Relaxed structures: In0.5Al0.375Ga0.125As/In0.625Al0.375As on InP(001)

Each layer is strained to the substrate's lattice, and an alloy is one quasirandom cell.

A superlattice of the two layers (Al14As48Ga3In31), relaxed in r2SCAN:
96
Lattice="8.3226 0 0 0 8.3226 0 0 0 35.4403" pbc="T T T"
Ga 4.171 4.181 0.771
In 8.31 4.174 0.804
In 4.174 8.31 0.804
In 8.309 8.303 0.761
As 2.195 4.165 2.198
As 2.068 0.006 2.311
As 6.125 4.255 2.259
As 6.254 8.229 2.374
In 2.123 2.123 3.805
In 6.204 2.116 3.78
In 2.121 6.21 3.801
Al 6.204 6.208 3.751
As 8.206 6.131 5.164
As 8.317 2.188 5.293
As 4.287 6.242 5.286
As 4.17 2.078 5.415
Al 4.192 4.194 6.67
Ga 8.278 4.199 6.663
Al 4.196 8.287 6.679
In 8.279 8.284 6.671
As 2.075 4.274 7.951
As 6.236 4.166 8.07
As 2.186 8.214 8.059
As 6.125 0.001 8.18
Al 2.108 6.209 9.446
In 2.114 2.117 9.452
Al 6.215 2.116 9.46
Al 6.217 6.213 9.453
As 0 6.25 10.718
As 8.215 2.069 10.837
As 4.165 6.127 10.821
As 4.277 2.193 10.942
Ga 4.204 4.202 12.345
In 8.284 4.199 12.325
In 4.199 8.284 12.319
In 8.275 8.279 12.362
As 2.178 4.168 13.708
As 2.095 0.001 13.827
As 6.149 4.281 13.846
As 6.214 8.207 13.966
In 2.126 2.123 15.315
In 6.204 2.118 15.331
In 2.121 6.206 15.324
Al 6.203 6.207 15.365
As 8.235 6.213 16.729
As 0.011 2.099 16.814
As 4.157 2.173 16.939
As 4.25 6.143 16.854
Al 4.167 4.179 18.322
In 8.317 8.296 18.305
In 8.317 4.183 18.356
In 4.168 8.297 18.352
As 2.199 4.185 19.775
As 6.123 4.164 19.771
As 2.069 8.303 19.887
As 6.256 8.318 19.884
In 2.121 2.117 21.381
In 6.207 2.117 21.37
In 2.122 6.207 21.425
In 6.207 6.204 21.379
As 8.311 2.193 22.89
As 8.302 6.13 22.907
As 4.18 2.079 23.006
As 4.19 6.243 23.024
Al 4.2 0.003 24.339
In 8.272 0.004 24.331
Al 4.197 4.157 24.333
Al 8.282 4.157 24.328
As 2.078 4.16 25.57
As 2.184 0 25.683
As 6.24 4.159 25.753
As 6.125 0.001 25.865
In 2.117 2.117 27.174
Al 6.211 2.112 27.169
In 2.117 6.205 27.174
Al 6.211 6.21 27.17
As 8.224 2.07 28.549
As 8.225 6.251 28.553
As 4.269 2.197 28.661
As 4.268 6.126 28.666
In 4.196 0.003 30.093
In 8.286 0.002 30.133
Al 4.199 4.158 30.12
In 8.29 4.158 30.097
As 2.179 4.148 31.508
As 2.099 0.012 31.631
As 6.146 4.158 31.582
As 6.22 0.003 31.707
In 2.122 6.201 33.125
In 2.125 2.122 33.17
In 6.208 2.123 33.194
In 6.206 6.2 33.186
As 0.018 6.219 34.649
As 0.003 2.099 34.686
As 4.168 2.176 34.807
As 4.147 6.151 34.77
